Relaxed structures: amorphous Ti60Al25Ge15 oxide

A learned potential made each cell by melting and quenching, and DFT then relaxed it at 0 K.

A cell of the glass, with its volume free (Al8Ge5O64Ti21), relaxed in r2SCAN+rVV10:
98
Lattice="10.4566 0 0 0 10.4566 0 0 0 10.4566" pbc="T T T"
O 6.643 6.801 0.032
Al 8.418 7.216 0.071
O 4.413 8.764 0.083
O 7.563 3.998 0.181
Ti 2.877 7.668 0.243
O 10.38 3.233 0.434
Ti 1.141 1.648 0.528
O 4.841 4.79 0.709
Ti 0.532 5.086 0.727
O 8.365 1.143 0.765
Al 3.599 3.407 0.765
O 9.524 6.036 0.813
Al 6.025 8.4 1.124
O 1.945 6.318 1.302
O 0.824 0.096 1.354
O 2.562 2.06 1.594
O 7.808 8.113 1.662
O 4.928 7.239 2.032
Ge 8.71 1.048 2.476
O 3.349 4.082 2.461
O 5.448 9.521 2.503
Ti 4.567 5.496 2.581
O 2.427 8.486 2.636
O 10.082 2.145 2.772
O 0.545 4.898 2.781
O 10.448 7.831 2.78
Ti 0.766 9.516 2.849
O 9.373 9.995 3.041
Ti 1.508 6.621 3.228
O 5.979 4.83 3.3
Ti 8.529 8.084 3.344
O 7.282 1.293 3.381
O 4.873 1.79 3.42
Ti 3.353 2.539 3.535
Ti 4.159 8.35 3.49
Ge 10.069 3.677 3.619
O 3.285 6.396 3.708
Ti 5.892 0.23 3.933
O 8.112 6.498 3.987
O 7.166 9.081 4.241
O 8.496 3.777 4.342
Al 7.272 5.037 4.435
O 4.011 10.022 4.437
O 2.169 1.639 4.639
O 1.153 9.791 4.67
O 1 6.906 4.981
O 0.454 3.543 5.139
O 4.919 7.675 5.057
O 3.599 3.593 5.227
O 9.319 8.699 5.479
Al 2.647 10.422 5.492
O 6.305 0.206 5.851
O 6.301 4.85 5.949
Ti 0.639 8.389 5.963
Ti 7.624 9.095 6.053
Ti 1.948 2.826 6.191
O 8.022 2.128 6.449
O 2.637 8.701 6.35
Ti 9.358 3.217 6.486
O 8.862 5.166 6.5
Ge 4.737 4.133 6.558
Ti 4.04 7.51 6.609
O 7.186 7.466 6.683
O 2.592 1.035 6.965
O 0.376 2.111 7.033
O 3.823 5.649 6.991
O 5.346 2.524 7.197
O 1.174 4.668 7.199
Ge 6.686 1.225 7.341
Ti 7.35 5.862 7.415
O 0.253 7.325 7.549
O 0.503 9.729 7.57
O 3.203 3.4 7.749
O 7.813 10.111 7.727
Ti 10.161 5.595 7.9
O 5.049 8.196 7.866
Al 0.91 0.857 8.14
O 5.173 0.402 8.31
O 9.281 3.656 8.376
O 6.024 4.979 8.465
Ti 3.899 1.765 8.559
Ti 2.451 5.036 8.636
O 8.52 6.256 8.815
Al 0.283 8.552 8.845
O 7.439 1.677 9.002
Al 5.32 9.321 9.137
O 3.234 6.545 9.331
O 10.032 0.98 9.411
O 2.131 1.272 9.416
O 0.739 5.717 9.412
Ti 8.313 10.408 9.591
O 9.239 8.673 9.766
Ti 8.712 2.794 9.906
O 1.589 8.582 9.972
O 4.482 2.386 10.077
O 2.318 4.071 10.204
Ge 6.264 5.101 10.197
O 6.756 9.48 10.187

A cell of the glass, with its volume free (Al10Ge5O67Ti21), relaxed in r2SCAN+rVV10:
103
Lattice="10.3949 0 0 0 10.3949 0 0 0 10.3949" pbc="T T T"
O 9.07 1.971 0.048
Al 0.553 5.743 0.195
O 8.886 8.137 0.172
O 1.264 1.279 0.273
Al 8.747 3.746 0.253
Ti 3.548 4.495 0.255
O 9.191 5.467 0.299
O 4.663 9.815 0.373
O 3.849 2.161 0.541
Al 2.997 0.539 0.574
O 2.111 9.25 0.629
Ti 7.893 6.753 0.821
Ti 0.311 8.633 0.788
O 1.766 4.654 1.001
Ti 5.684 2.67 1.131
O 3.837 7.446 1.365
O 6.46 8.281 1.354
Ti 10.174 1.405 1.499
O 10.005 3.483 1.628
O 7.452 3.696 1.574
O 10.035 10.033 1.739
O 0.359 7.017 1.785
O 4.622 4.077 1.915
O 6.293 1.325 2.128
Ti 4.548 8.833 2.122
O 3.363 0.18 2.398
Al 1.255 3.694 2.475
O 8.309 6.164 2.606
O 1.223 1.842 2.685
Ti 8.642 3.706 3.02
O 8.724 1.908 3.138
Al 10.114 6.408 3.37
Ti 7.304 0.534 3.52
O 2.613 4.124 3.517
O 5.779 9.605 3.542
O 5.784 5.769 3.642
O 0.083 4.603 3.664
O 3.646 8.18 3.749
Ge 2.297 0.534 3.776
Ti 4.556 4.512 3.801
O 8.483 9.622 3.837
O 1.233 9.459 4.019
Al 7.367 6.409 4.172
O 1.379 6.561 4.268
O 8.002 4.665 4.637
O 9.074 7.263 4.606
O 5.254 3.115 4.722
Al 1.808 4.888 4.891
Ge 1.999 8.089 4.876
Ti 4.865 8.953 4.938
O 2.006 1.774 4.972
O 7.056 1.184 5.179
O 3.586 10.309 5.206
O 6.457 7.594 5.27
Ti 9.461 9.021 5.293
O 3.591 5.371 5.354
O 9.899 0.54 5.608
O 3.32 7.977 6.129
Ti 0.752 1.892 6.215
O 9.228 2.816 6.234
O 1.498 3.757 6.218
O 0.665 8.177 6.221
Ti 5.682 2.262 6.317
Ge 8.775 4.516 6.251
O 10.157 5.573 6.379
Al 8.418 1.109 6.481
O 8.201 9.255 6.709
Ge 3.759 6.351 6.8
O 5.331 9.305 6.814
O 1.593 0.266 7.143
Ti 6.523 8.009 7.076
O 4.366 1.352 7.247
O 7.545 5.329 7.175
Ti 3.353 10.105 7.374
O 7.057 1.626 7.491
O 5.376 3.592 7.522
O 2.248 5.908 7.518
O 5.3 6.509 7.581
Ti 0.344 6.705 7.696
Al 1.609 4.134 7.963
O 0.778 2.471 8.106
O 9.239 7.487 8.148
O 9.223 0.725 8.151
O 3.389 8.662 8.551
Ti 6.481 4.837 8.662
Ti 8.815 9.241 8.755
Ti 0.88 0.843 8.898
O 0.42 5.054 8.886
O 6.776 8.437 8.885
Ti 4.377 2.323 8.966
O 2.977 3.609 8.975
O 3.005 0.726 9.081
O 7.79 3.588 9.139
Al 7.753 1.66 9.17
O 0.137 9.53 9.389
O 5.999 1.716 9.83
O 3.592 6.032 9.82
O 1.17 7.241 9.793
O 5.253 3.961 9.925
O 6.754 6.031 10.023
O 7.705 10.365 9.977
Ti 2.968 7.788 10.071
Ge 6.327 9.353 10.352

A cell of the glass, with its volume free (Al8Ge6O66Ti21), relaxed in r2SCAN+rVV10:
101
Lattice="10.4663 0 0 0 10.4663 0 0 0 10.4663" pbc="T T T"
O 3.714 3.586 0.229
Al 7.561 4.485 0.2
O 7.797 1.484 0.302
O 6.125 3.455 0.443
O 1.963 8.034 0.359
Ti 4.962 5.14 0.472
O 4.726 7.283 0.667
O 6.053 9.856 0.66
Ti 5.968 1.684 0.867
O 9.095 4.246 0.955
O 9.215 9.504 0.959
O 2.242 1.747 1.193
O 1.673 4.314 1.275
Ge 8.717 7.841 1.293
O 6.747 5.622 1.392
Ti 10.435 5.117 1.575
Ti 5.433 8.593 1.846
Ti 8.624 0.633 1.913
O 1.139 9.971 1.868
O 9.986 6.868 1.997
Ge 2.304 8.66 1.976
O 3.817 9.496 2.083
Ti 3.085 3.389 2.168
O 4.509 4.849 2.215
O 10.009 1.604 2.271
O 4.687 1.985 2.348
O 7.3 7.92 2.314
Al 1.261 1.171 2.6
O 6.98 1.286 2.575
Ti 6.236 5.679 3.154
O 10.238 4.324 3.342
O 2.168 7.511 3.252
O 4.848 7.153 3.364
O 2.388 2.286 3.485
O 7.288 4.156 3.474
O 5.938 9.663 3.559
Ti 5.44 0.969 3.707
O 2.481 4.755 3.657
O 8.833 10.046 3.668
Ti 3.319 6.383 4.123
O 0.97 0.618 4.362
Ti 8.561 3.732 4.636
Ge 0.915 4.712 4.647
O 5.036 5.072 4.714
O 7.063 6.599 4.673
Ti 7.377 8.976 4.712
O 3.833 0.356 4.926
Ge 9.764 0.426 4.959
O 8.985 2.018 4.973
Al 2.326 1.692 5.177
O 5.969 1.984 5.176
O 1.496 6.19 5.413
O 8.951 8.124 5.367
O 9.59 5.162 5.493
O 1.022 3.217 5.567
O 7.381 10.374 5.747
O 3.511 2.936 5.857
Ti 5.089 3.55 5.906
Ti 5.692 6.515 5.945
O 5.703 8.408 5.909
O 3.728 6.877 5.988
O 7.463 4.037 6.135
Ge 8.95 6.633 6.193
Ti 4.208 9.567 6.213
O 10.168 10.256 6.556
O 2.457 9.216 6.651
Al 6.591 1.172 6.797
O 1.871 1.293 6.926
Al 2.304 6.294 6.974
O 5.233 5.13 7.186
O 7.476 6.426 7.248
O 5.164 0.177 7.348
Ti 1.134 2.992 7.463
O 5.875 2.766 7.564
O 10.033 6.737 7.606
Ti 1.221 10.126 7.562
Ti 6.856 4.296 7.828
O 1.849 4.774 7.791
O 9.973 2.572 7.917
O 7.652 0.923 8.18
O 2.063 7.309 8.404
O 6.848 8.677 8.803
Al 7.402 7.08 8.953
O 4.216 8.806 8.956
O 0.109 9.085 8.995
Ge 8.72 1.891 9.137
O 2.025 2.766 9.139
O 8.065 3.606 9.132
Ti 0.323 7.18 9.124
Ti 5.59 9.87 9.185
O 2.047 0.164 9.392
O 6.585 5.564 9.453
O 3.593 5.751 9.673
Ti 2.197 4.508 9.822
Al 3.364 7.536 9.806
O 4.714 1.15 9.997
O 10.101 1.134 10.011
Al 2.985 1.595 10.082
O 0.615 5.631 10.102
O 8.772 7.139 10.085
Ti 0.54 10.157 10.425

A cell of the glass, with its volume free (Al8Ge5O64Ti21), relaxed in r2SCAN+rVV10:
98
Lattice="10.3723 0 0 0 10.3723 0 0 0 10.3723" pbc="T T T"
O 9.588 3.082 0.026
O 7.548 2.047 0.423
Ti 9.198 1.121 0.525
O 3.67 5.273 0.616
O 6.523 5.284 0.639
O 0.296 8.924 0.718
O 1.326 3.983 0.93
Al 3.089 3.595 1.046
Ti 8.657 8.587 1.167
Al 5.954 2.065 1.284
O 5.003 0.597 1.456
O 2.612 9.421 1.53
O 4.751 3.319 1.786
Ge 10.211 3.758 1.844
O 8.359 10.294 1.846
O 9.013 4.978 1.973
Ti 5.275 5.137 1.964
O 2.471 1.932 2.179
O 9.911 2.004 2.301
O 7.41 7.686 2.298
Ti 3.511 0.398 2.367
O 9.779 7.639 2.408
Ti 1.067 8.627 2.444
O 4.865 6.918 2.683
O 6.904 2.05 2.879
O 2.095 7.36 3.138
O 6.577 4.916 3.202
Ti 8.613 6.313 3.187
O 3.455 4.901 3.275
O 0.985 10.25 3.3
Ti 0.993 1.634 3.489
O 0.722 3.784 3.525
Ti 7.455 0.381 3.57
Al 6.137 7.848 3.608
O 6.163 9.611 3.658
Ge 3.495 6.674 3.909
Al 6.868 3.403 4.069
O 3.657 0.299 4.236
O 8.899 9.74 4.291
O 9.861 6.075 4.385
Ti 2.287 4.243 4.521
O 2.389 2.358 4.714
O 7.35 7.063 4.739
O 5.326 2.872 4.767
O 8.381 3.695 4.798
O 4.564 7.881 4.821
Al 9.684 4.623 5.336
O 7.593 1.176 5.401
O 0.214 1.285 5.398
O 2.64 5.951 5.352
Ti 4.139 1.955 5.628
O 2.07 8.932 5.709
Ti 3.853 9.366 5.652
Ti 9.121 0.104 5.834
O 5.172 0.389 6.113
O 0.87 4.149 6.058
O 5.83 5.277 6.085
Ge 7.236 6.258 6.313
O 3.249 3.811 6.383
Ti 1.399 2.207 6.555
O 8.88 5.489 6.745
O 9.673 8.803 6.671
Ge 0.991 8.397 6.978
O 2.862 1.3 7.13
Al 2.111 5.26 7.082
Ti 6.609 1.064 7.158
O 0.997 6.667 7.181
Al 4.839 4.462 7.32
O 7.843 10.104 7.348
O 5.088 2.567 7.375
O 4.139 8.732 7.396
O 7.218 7.342 7.717
O 0.35 2.203 7.969
O 7.663 2.449 8.029
O 3.553 5.539 8.122
Ge 9.873 5.787 8.316
O 1.157 9.545 8.292
Ti 8.527 8.691 8.494
O 0.888 4.705 8.607
O 6.133 4.757 8.576
O 5.619 0.216 8.654
Ti 4.244 1.709 8.921
O 9.815 7.447 8.913
Ti 4.502 9.066 9.048
O 8.475 5.173 9.305
Ti 7.413 3.46 9.419
Ti 6.767 6.291 9.537
O 3.355 0.126 9.605
Ti 0.915 2.825 9.608
O 5.156 7.316 9.615
Al 3.595 6.399 9.673
O 2.76 7.974 9.679
O 2.867 2.773 9.767
O 8.844 10.035 9.769
O 5.489 2.595 9.881
Ti 1.714 9.552 10.002
O 7.652 7.917 10.094
O 0.715 1.069 10.329

A cell of the glass, with its volume free (Al10Ge5O67Ti21), relaxed in r2SCAN+rVV10:
103
Lattice="10.6119 0 0 0 10.6119 0 0 0 10.6119" pbc="T T T"
O 7.088 8.28 0.148
O 1.882 7.34 0.159
Ge 4.855 3.534 0.353
O 6.628 3.743 0.354
O 1.351 4.693 0.405
Al 2.676 5.833 0.572
Ti 6.052 10.086 0.729
O 1.606 1.852 0.804
O 9.941 3.555 0.96
O 9.909 7.975 1.117
O 4.614 0.522 1.239
Ti 8.223 4.23 1.259
O 4.392 8.672 1.253
O 8.456 5.916 1.524
O 1.014 9.962 1.454
Ti 2.989 9.857 1.557
Ti 1.003 3.261 1.692
Ti 8.025 7.803 1.754
O 4.351 3.009 1.912
O 3.417 6.256 2.164
Al 4.758 7.411 2.346
O 6.884 9.434 2.263
O 6.421 6.826 2.508
Ti 0.168 8.582 2.738
O 7.966 3.474 2.883
Ti 4.531 1.438 3.01
O 2.275 8.479 2.986
O 3.064 0.235 3.121
O 1.509 4.695 3.059
O 8.9 8.612 3.221
O 0.451 2.386 3.374
O 6.114 0.852 3.563
O 8.899 0.73 3.743
Ti 2.283 6.495 3.729
O 0.47 7.018 3.831
Ti 7.536 10.278 3.897
O 0.407 9.914 3.965
O 4.829 7.751 4.057
O 6.094 4.798 4.328
Al 10.589 0.967 4.375
Al 0.736 3.823 4.362
Ti 6.384 6.703 4.444
O 4.06 2.497 4.491
Ti 8.02 4.245 4.478
O 8.138 6.261 4.646
O 9.828 4.579 4.697
Ti 2.248 9.703 4.711
O 3.262 5.244 4.788
Ti 4.543 4.083 5.049
O 6.852 8.589 5.113
O 1.668 0.809 5.302
O 2.869 7.72 5.284
O 4.028 10.02 5.344
Ti 9.829 6.412 5.66
O 7.613 3.012 5.753
O 7.576 0.16 5.911
O 1.326 3.331 5.907
Ti 4.78 8.548 5.879
O 10.047 1.498 6.143
O 1.043 5.987 6.239
O 5.423 6.536 6.249
O 9.433 8.227 6.273
O 1.252 9.032 6.282
Ge 8.319 1.634 6.537
Al 1.322 1.692 6.797
Ti 7.808 8.982 6.78
O 4.714 3.869 6.947
O 9.134 5.606 7.018
Ti 2.129 7.421 6.992
Ti 1.742 4.466 7.347
O 6.019 9.032 7.386
O 3.561 8.542 7.6
O 4.233 0.773 7.697
Ge 5.039 5.602 7.724
O 3.134 5.775 7.737
Ti 0.096 9.468 7.707
O 2.454 2.701 7.896
O 1.141 0.327 7.971
Al 4.165 2.474 7.954
O 8.852 10.151 8.006
O 6.685 4.933 8.249
O 7.86 1.988 8.274
O 7.774 7.526 8.257
O 0.836 7.783 8.299
O 0.473 4.243 8.475
Al 8.395 5.854 8.581
Ti 3.654 10.058 8.675
O 5.126 6.779 9.083
Ti 6.215 8.141 9.104
Al 7.048 3.432 9.157
O 5.217 2.747 9.347
Al 8.575 0.677 9.374
O 8.603 4.3 9.619
O 5.146 9.66 9.646
O 9.871 6.305 9.715
O 10.609 9.43 9.728
O 10.05 1.278 10.04
Al 10.404 4.574 10.055
Ge 0.28 7.699 10.169
O 2.565 10.379 10.186
O 3.981 4.914 10.444
O 7.312 0.483 10.547
Ge 0.828 0.359 10.56

A cell of the glass, with its volume free (Al8Ge5O64Ti21), relaxed in r2SCAN+rVV10:
98
Lattice="10.2212 0 0 0 10.2212 0 0 0 10.2212" pbc="T T T"
Ti 6.187 8.658 0.048
Ge 2.72 5.161 0.408
O 6.047 6.746 0.418
Ti 0.401 7.866 0.562
O 4.476 4.287 0.847
O 9.015 6.926 0.906
Ti 0.497 2.767 0.998
O 4.575 8.932 1.054
O 7.419 9.425 1.05
O 0.287 9.739 1.067
O 3.363 1.064 1.199
O 9.024 1.809 1.304
Ti 4.656 2.482 1.339
O 9.722 4.19 1.323
Ti 8.015 3.363 1.48
O 3.685 6.491 1.489
Ge 5.347 5.657 1.645
O 6.345 2.51 1.833
O 7.329 5.376 1.859
O 2.001 4.639 2.14
O 1.288 7.431 2.137
Ti 8.623 10.039 2.321
Al 1.353 0.197 2.373
O 1.427 2.005 2.38
Al 8.43 6.678 2.62
Ti 3.601 8.111 2.581
O 2.692 9.544 3.019
O 3.981 2.823 3.118
Ge 1.425 5.976 3.114
O 8.978 8.333 3.102
O 5.296 5.309 3.375
O 10.18 0.382 3.483
O 7.537 0.557 3.464
O 8.379 3.351 3.62
O 9.841 5.856 3.577
O 5.071 7.918 3.607
Ti 2.267 2.786 3.948
O 2.682 6.745 4.088
O 7.674 6.711 4.313
Al 7.661 1.933 4.497
O 0.868 3.875 4.53
Ti 5.04 3.821 4.556
Ge 9.415 4.345 4.662
Ti 5.935 6.718 4.755
O 1.983 1.29 4.958
O 6.106 2.507 5.002
O 0.923 8.703 5.014
Ti 9.528 7.678 5.079
Ti 0.071 0.214 5.299
O 3.315 3.736 5.256
O 8.886 9.315 5.686
O 8.888 1.622 5.766
O 5.655 5.154 5.764
O 0.685 6.453 5.816
Ti 2.398 7.577 5.853
O 8.62 4.628 6.136
O 3.462 9.189 6.183
O 5.724 7.565 6.392
O 3.39 6.071 6.517
Ti 2.722 0.894 6.727
Al 2.855 4.332 6.887
O 8.955 7.277 6.866
O 0.906 0.24 7.04
O 4.623 1.134 6.996
O 6.87 9.813 7.049
Ti 5.148 9.246 7.244
O 2.241 2.603 7.335
Al 8.502 1.669 7.517
Ti 5.06 6.014 7.621
O 7.012 2.655 7.744
O 4.475 3.971 7.662
O 1.284 4.814 7.659
Ti 0.302 6.445 7.73
O 1.792 7.674 7.656
Ti 8.323 8.841 7.738
Al 8.125 4.298 7.861
Ge 5.27 2.451 8.039
O 9.455 3.04 8.102
O 6.7 5.463 8.209
O 9.021 0.255 8.408
O 4.497 7.851 8.421
O 2.71 0.317 8.536
Al 0.974 3.184 8.464
O 9.165 5.595 8.762
O 7.402 7.897 8.996
O 10.054 8.342 8.987
Ti 0.803 10.128 8.962
Al 2.846 7.418 9.077
O 5.461 9.946 9.128
O 3.642 5.794 9.159
O 0.732 1.634 9.602
O 4.76 2.007 9.664
O 1.817 3.702 10.026
O 7.583 4.05 10.005
Ti 7.758 5.923 9.998
O 1.458 6.442 9.971
Ti 3.783 0.02 10.063
O 2.254 8.851 10.057
